Relaxed structures: Fm-3m Al(110) on Pbcn Mo2C(010)

9 cells of Al(110) on 4 of Mo2C(010), with [3-3-2] along [100]; the film is strained by +2.0% and −4.2% in the plane and +1.7% along its normal. The learned potential PET-MAD placed the film on the substrate, for up to three pairs of terminations. DFT then relaxed up to 6 Å on each side of the interface, with the rest of the substrate held and the rest of the film rigid, and the same atoms of each slab alone.

The interface (Al81C32Mo64), relaxed in r2SCAN+rVV10:
177
Lattice="-9.4419 0 0 -4.7209 -10.4145 0 0 0 38.4" pbc="T T F"
C -11.803 -9.111 7.289
C -7.083 -9.111 7.289
C -7.083 -3.904 7.289
C -2.362 -3.904 7.289
Mo -10.823 -7.394 7.511
Mo -6.102 -7.394 7.511
Mo -8.051 -5.625 7.512
Mo -3.33 -5.625 7.512
Mo -6.102 -2.187 7.511
Mo -1.381 -2.187 7.511
Mo -8.051 -0.418 7.512
Mo -3.33 -0.418 7.512
C -9.44 -6.509 8.819
C -4.719 -6.509 8.819
C -9.44 -1.302 8.819
C -4.719 -1.302 8.819
Mo -10.652 -10.006 8.883
Mo -5.931 -10.006 8.883
Mo -12.954 -8.223 8.884
Mo -8.233 -8.223 8.884
Mo -10.652 -4.799 8.883
Mo -5.931 -4.799 8.883
Mo -8.233 -3.015 8.884
Mo -3.513 -3.015 8.884
Mo -10.64 -7.402 10.337
Mo -5.919 -7.402 10.337
Mo -8.246 -5.617 10.34
Mo -3.526 -5.617 10.34
Mo -5.919 -2.195 10.337
Mo -1.198 -2.195 10.337
Mo -8.246 -0.41 10.34
Mo -3.525 -0.41 10.34
C -9.442 -9.114 10.365
C -4.721 -9.114 10.365
C -9.442 -3.906 10.365
C -4.721 -3.906 10.365
Mo -10.597 -10.006 11.883
Mo -5.875 -10.006 11.883
Mo -13.008 -8.222 11.883
Mo -8.287 -8.222 11.883
C -11.802 -6.51 11.876
C -7.081 -6.51 11.876
Mo -10.597 -4.798 11.883
Mo -5.875 -4.798 11.883
Mo -8.287 -3.014 11.883
Mo -3.566 -3.014 11.883
C -7.081 -1.303 11.876
C -2.36 -1.303 11.876
Mo -5.878 -2.193 13.345
C -11.808 -9.113 13.364
C -7.076 -9.114 13.364
Mo -10.603 -7.404 13.356
Mo -5.875 -7.396 13.359
Mo -8.285 -5.621 13.36
Mo -3.556 -5.623 13.357
C -7.085 -3.903 13.355
C -2.356 -3.908 13.352
Mo -1.158 -2.192 13.359
Mo -8.287 -0.409 13.357
Mo -3.562 -0.412 13.352
Mo -10.668 -10.002 14.925
Mo -5.932 -9.991 14.931
Mo -12.941 -8.235 14.943
Mo -8.228 -8.227 14.916
C -9.456 -6.516 14.869
C -4.7 -6.514 14.877
Mo -10.67 -4.796 14.915
Mo -5.926 -4.801 14.896
Mo -8.213 -3.008 14.922
Mo -3.508 -3.009 14.893
C -9.435 -1.297 14.872
C -4.731 -1.295 14.858
Mo -5.914 -7.393 16.332
Mo -8.237 -5.622 16.319
Mo -5.938 -2.176 16.334
Mo -1.202 -2.199 16.327
Mo -3.497 -0.406 16.302
C -9.447 -9.113 16.417
Mo -10.654 -7.4 16.353
Mo -3.503 -5.62 16.357
C -9.424 -3.904 16.391
C -4.724 -3.902 16.369
Mo -8.248 -0.42 16.367
C -4.74 -9.122 16.454
Mo -10.667 -9.991 17.932
Mo -8.212 -8.205 17.897
C -7.101 -6.474 17.877
Mo -10.605 -4.883 17.892
Mo -5.931 -4.756 17.88
Mo -8.224 -3.038 17.932
Mo -3.529 -2.973 17.855
C -7.087 -1.308 17.921
C -2.33 -1.277 17.88
Mo -5.929 -9.984 18.021
Mo -12.963 -8.239 17.974
C -11.795 -6.566 17.983
Al -5.694 -7.224 19.096
Al -3.636 -5.45 19.141
Al -10.52 -2.446 19.069
Al -3.734 -0.414 19.069
Al -8.322 -5.558 19.233
Al -5.776 -2.179 19.198
Al -8.369 -0.415 19.231
Al -10.427 -7.526 19.267
Al -7.399 -8.763 20.369
Al -10.626 -5.038 20.548
Al -3.328 -2.958 20.468
Al -5.997 -4.451 20.559
Al -10.81 -9.867 20.743
Al -4.01 -8.528 20.706
Al -8.383 -2.804 20.806
Al -1.15 -0.65 20.874
Al -3.74 -0.467 21.708
Al -5.998 -6.881 21.777
Al -3.658 -5.425 21.809
Al -11.2 -7.325 22.06
Al -8.185 -5.277 22.065
Al -6.013 -1.979 22.057
Al -8.326 -0.362 22.33
Al -8.846 -8.345 22.652
Al -10.32 -3.643 22.694
Al -6.245 -9.408 22.834
Al -3.53 -2.772 23.008
Al -5.734 -4.44 23.444
Al -4.056 -7.939 23.58
Al -11.127 -9.558 23.92
Al -7.982 -2.674 23.922
Al -1.144 -1.398 24.047
Al -9.646 -6.091 24.103
Al -6.96 -7.14 24.202
Al -2.767 -5.023 24.218
Al -3.814 -0.266 24.256
Al -6.425 -9.54 25.568
Al -9.048 -8.383 25.568
Al -11.671 -7.226 25.568
Al -4.852 -6.069 25.568
Al -7.474 -4.912 25.568
Al -10.097 -3.755 25.568
Al -3.278 -2.598 25.568
Al -5.901 -1.44 25.568
Al -8.524 -0.283 25.568
Al -11.145 -9.539 27.017
Al -4.326 -8.382 27.017
Al -6.949 -7.224 27.017
Al -9.571 -6.067 27.017
Al -2.752 -4.91 27.017
Al -5.375 -3.753 27.017
Al -7.998 -2.596 27.017
Al -1.179 -1.439 27.017
Al -3.801 -0.281 27.017
Al -6.424 -9.539 28.421
Al -9.047 -8.382 28.421
Al -11.669 -7.224 28.421
Al -4.85 -6.067 28.421
Al -7.473 -4.91 28.421
Al -10.096 -3.753 28.421
Al -3.277 -2.596 28.421
Al -5.899 -1.439 28.421
Al -8.522 -0.281 28.421
Al -11.146 -9.537 29.889
Al -4.327 -8.38 29.889
Al -6.949 -7.222 29.889
Al -9.572 -6.065 29.889
Al -2.753 -4.908 29.889
Al -5.376 -3.751 29.889
Al -7.999 -2.594 29.889
Al -1.179 -1.437 29.889
Al -3.802 -0.279 29.889
Al -6.425 -9.538 31.256
Al -9.047 -8.381 31.256
Al -11.67 -7.224 31.256
Al -4.851 -6.067 31.256
Al -7.474 -4.909 31.256
Al -10.097 -3.752 31.256
Al -3.277 -2.595 31.256
Al -5.9 -1.438 31.256
Al -8.523 -0.281 31.256

The strained slab of Fm-3m Al(110) alone (Al81), relaxed in r2SCAN+rVV10:
81
Lattice="-9.4419 0 0 -4.7209 -10.4145 0 0 0 25.6" pbc="T T F"
Al -6.411 -9.582 7.04
Al -9.034 -8.425 7.04
Al -11.656 -7.267 7.04
Al -4.838 -6.11 7.04
Al -7.46 -4.953 7.04
Al -10.083 -3.796 7.04
Al -3.264 -2.639 7.04
Al -5.886 -1.481 7.04
Al -8.509 -0.324 7.04
Al -11.132 -9.582 8.425
Al -4.313 -8.425 8.425
Al -6.936 -7.268 8.425
Al -9.558 -6.111 8.425
Al -2.739 -4.953 8.425
Al -5.362 -3.796 8.425
Al -7.985 -2.639 8.425
Al -1.165 -1.482 8.425
Al -3.788 -0.325 8.425
Al -6.411 -9.582 9.875
Al -9.034 -8.425 9.875
Al -11.657 -7.268 9.875
Al -4.838 -6.111 9.875
Al -7.46 -4.953 9.875
Al -10.083 -3.796 9.875
Al -3.264 -2.639 9.875
Al -5.886 -1.482 9.875
Al -8.509 -0.325 9.875
Al -11.132 -9.582 11.325
Al -4.313 -8.425 11.325
Al -6.936 -7.268 11.325
Al -9.558 -6.111 11.325
Al -2.739 -4.954 11.325
Al -5.362 -3.796 11.325
Al -7.985 -2.639 11.325
Al -1.166 -1.482 11.325
Al -3.788 -0.325 11.325
Al -6.411 -9.582 12.797
Al -9.034 -8.425 12.797
Al -11.657 -7.268 12.797
Al -4.838 -6.111 12.797
Al -7.46 -4.954 12.797
Al -10.083 -3.796 12.797
Al -3.264 -2.639 12.797
Al -5.887 -1.482 12.797
Al -8.509 -0.325 12.797
Al -11.131 -9.581 14.246
Al -4.312 -8.423 14.246
Al -6.934 -7.266 14.246
Al -9.557 -6.109 14.246
Al -2.738 -4.952 14.246
Al -5.361 -3.795 14.246
Al -7.983 -2.638 14.246
Al -1.164 -1.48 14.246
Al -3.787 -0.323 14.246
Al -6.41 -9.581 15.65
Al -9.032 -8.424 15.65
Al -11.655 -7.266 15.65
Al -4.836 -6.109 15.65
Al -7.459 -4.952 15.65
Al -10.082 -3.795 15.65
Al -3.263 -2.638 15.65
Al -5.885 -1.48 15.65
Al -8.508 -0.323 15.65
Al -11.132 -9.579 17.118
Al -4.312 -8.421 17.118
Al -6.935 -7.264 17.118
Al -9.558 -6.107 17.118
Al -2.739 -4.95 17.118
Al -5.362 -3.793 17.118
Al -7.984 -2.636 17.118
Al -1.165 -1.478 17.118
Al -3.788 -0.321 17.118
Al -6.411 -9.58 18.485
Al -9.033 -8.423 18.485
Al -11.656 -7.266 18.485
Al -4.837 -6.109 18.485
Al -7.46 -4.951 18.485
Al -10.082 -3.794 18.485
Al -3.263 -2.637 18.485
Al -5.886 -1.48 18.485
Al -8.509 -0.323 18.485

The interface (Al81C32Mo64), relaxed in r2SCAN+rVV10:
177
Lattice="-9.4419 0 0 -4.7209 -10.4145 0 0 0 38.4" pbc="T T F"
C -11.804 -6.514 7.266
C -7.083 -6.514 7.266
C -7.083 -1.307 7.266
C -2.362 -1.307 7.266
Mo -10.554 -10.175 7.599
Mo -5.833 -10.175 7.599
Mo -13.056 -8.063 7.601
Mo -8.335 -8.063 7.601
Mo -10.554 -4.968 7.599
Mo -5.833 -4.968 7.599
Mo -8.335 -2.855 7.601
Mo -3.614 -2.855 7.601
C -11.803 -9.118 8.796
C -7.082 -9.118 8.796
Mo -10.54 -7.406 8.813
Mo -5.819 -7.406 8.813
Mo -8.344 -5.621 8.812
Mo -3.623 -5.621 8.812
C -7.082 -3.91 8.796
C -2.361 -3.91 8.796
Mo -5.819 -2.199 8.813
Mo -1.098 -2.199 8.813
Mo -8.344 -0.414 8.812
Mo -3.623 -0.414 8.812
Mo -10.654 -9.99 10.389
Mo -5.933 -9.99 10.389
Mo -12.952 -8.239 10.388
Mo -8.231 -8.239 10.388
C -9.442 -6.511 10.397
C -4.721 -6.511 10.397
Mo -10.654 -4.782 10.389
Mo -5.933 -4.782 10.389
Mo -8.231 -3.032 10.388
Mo -3.51 -3.032 10.388
C -9.442 -1.304 10.397
C -4.721 -1.304 10.397
C -9.442 -9.113 11.856
C -4.721 -9.113 11.856
Mo -10.65 -7.399 11.854
Mo -5.929 -7.399 11.854
Mo -8.236 -5.621 11.857
Mo -3.515 -5.621 11.857
C -9.442 -3.906 11.856
C -4.721 -3.906 11.856
Mo -5.929 -2.192 11.854
Mo -1.208 -2.192 11.854
Mo -8.236 -0.414 11.857
Mo -3.515 -0.414 11.857
Mo -10.601 -10.006 13.404
Mo -5.877 -10.011 13.399
Mo -13.009 -8.222 13.397
Mo -8.292 -8.222 13.393
C -11.805 -6.511 13.396
C -7.086 -6.511 13.4
Mo -10.594 -4.808 13.404
Mo -5.876 -4.808 13.4
Mo -8.298 -3.007 13.403
Mo -3.573 -3.009 13.402
C -7.084 -1.304 13.394
C -2.362 -1.306 13.397
C -11.813 -9.113 14.865
C -7.094 -9.117 14.858
Mo -10.618 -7.392 14.893
Mo -5.884 -7.402 14.885
Mo -8.283 -5.628 14.893
Mo -3.552 -5.625 14.894
C -7.092 -3.91 14.854
C -2.365 -3.904 14.861
Mo -5.898 -2.189 14.885
Mo -1.173 -2.187 14.894
Mo -8.282 -0.421 14.89
Mo -3.567 -0.424 14.882
Mo -5.888 -9.981 16.347
Mo -10.633 -9.977 16.379
Mo -8.302 -8.252 16.355
Mo -12.976 -8.247 16.392
C -4.718 -6.512 16.435
Mo -10.628 -4.784 16.375
Mo -5.887 -4.768 16.359
Mo -8.273 -3.04 16.372
Mo -3.565 -3.039 16.373
C -9.467 -6.52 16.465
C -9.43 -1.296 16.457
C -4.747 -1.306 16.455
Mo -5.941 -7.461 17.765
Mo -3.537 -0.33 17.833
Mo -10.673 -7.463 17.911
Mo -8.251 -5.571 17.89
Mo -3.554 -5.585 17.928
C -9.456 -3.922 17.919
C -4.741 -3.907 17.944
Mo -5.936 -2.25 17.894
Mo -1.202 -2.265 17.865
Mo -8.258 -0.338 17.914
C -9.474 -9.104 17.951
C -4.738 -9.082 17.967
Al -5.971 -10.202 19.119
Al -8.153 -8.102 19.146
Al -10.761 -10.03 19.248
Al -5.967 -4.978 19.18
Al -10.734 -4.913 19.239
Al -8.199 -2.901 19.202
Al -3.485 -2.89 19.161
Al -12.983 -8.103 19.305
Al -8.271 -5.591 20.504
Al -1.159 -2.33 20.536
Al -3.595 -0.4 20.454
Al -5.977 -2.012 20.615
Al -3.667 -5.663 20.712
Al -10.739 -7.318 20.776
Al -8.331 -0.323 20.821
Al -5.955 -9.427 21.574
Al -8.405 -8.286 21.723
Al -5.907 -4.499 21.805
Al -3.598 -2.942 21.822
Al -8.219 -3.07 21.957
Al -10.632 -9.903 22.108
Al -10.932 -4.669 22.113
Al -13.011 -8.189 22.24
Al -6.171 -7.041 22.79
Al -0.615 -1.318 22.896
Al -8.782 -5.94 22.968
Al -3.323 -0.286 23.015
Al -5.637 -2.026 23.462
Al -3.966 -5.535 23.631
Al -11.05 -7.176 23.955
Al -7.812 -0.137 24.023
Al -5.703 -9.393 24.247
Al -2.66 -2.579 24.248
Al -8.413 -8.283 24.319
Al -6.769 -4.72 24.278
Al -9.469 -3.624 24.257
Al -10.48 -9.418 25.65
Al -13.103 -8.261 25.65
Al -6.284 -7.104 25.65
Al -8.907 -5.947 25.65
Al -11.53 -4.79 25.65
Al -4.71 -3.632 25.65
Al -7.333 -2.475 25.65
Al -9.956 -1.318 25.65
Al -3.137 -0.161 25.65
Al -5.758 -9.417 27.099
Al -8.381 -8.259 27.099
Al -11.004 -7.102 27.099
Al -4.185 -5.945 27.099
Al -6.807 -4.788 27.099
Al -9.43 -3.631 27.099
Al -2.611 -2.474 27.099
Al -5.234 -1.316 27.099
Al -7.856 -0.159 27.099
Al -10.479 -9.417 28.504
Al -13.102 -8.259 28.504
Al -6.283 -7.102 28.504
Al -8.905 -5.945 28.504
Al -11.528 -4.788 28.504
Al -4.709 -3.631 28.504
Al -7.332 -2.474 28.504
Al -9.955 -1.317 28.504
Al -3.135 -0.159 28.504
Al -5.759 -9.415 29.972
Al -8.382 -8.257 29.972
Al -11.005 -7.1 29.972
Al -4.186 -5.943 29.972
Al -6.808 -4.786 29.972
Al -9.431 -3.629 29.972
Al -2.612 -2.472 29.972
Al -5.235 -1.314 29.972
Al -7.857 -0.157 29.972
Al -10.48 -9.416 31.338
Al -13.103 -8.259 31.338
Al -6.284 -7.102 31.338
Al -8.906 -5.944 31.338
Al -11.529 -4.787 31.338
Al -4.71 -3.63 31.338
Al -7.333 -2.473 31.338
Al -9.955 -1.316 31.338
Al -3.136 -0.159 31.338
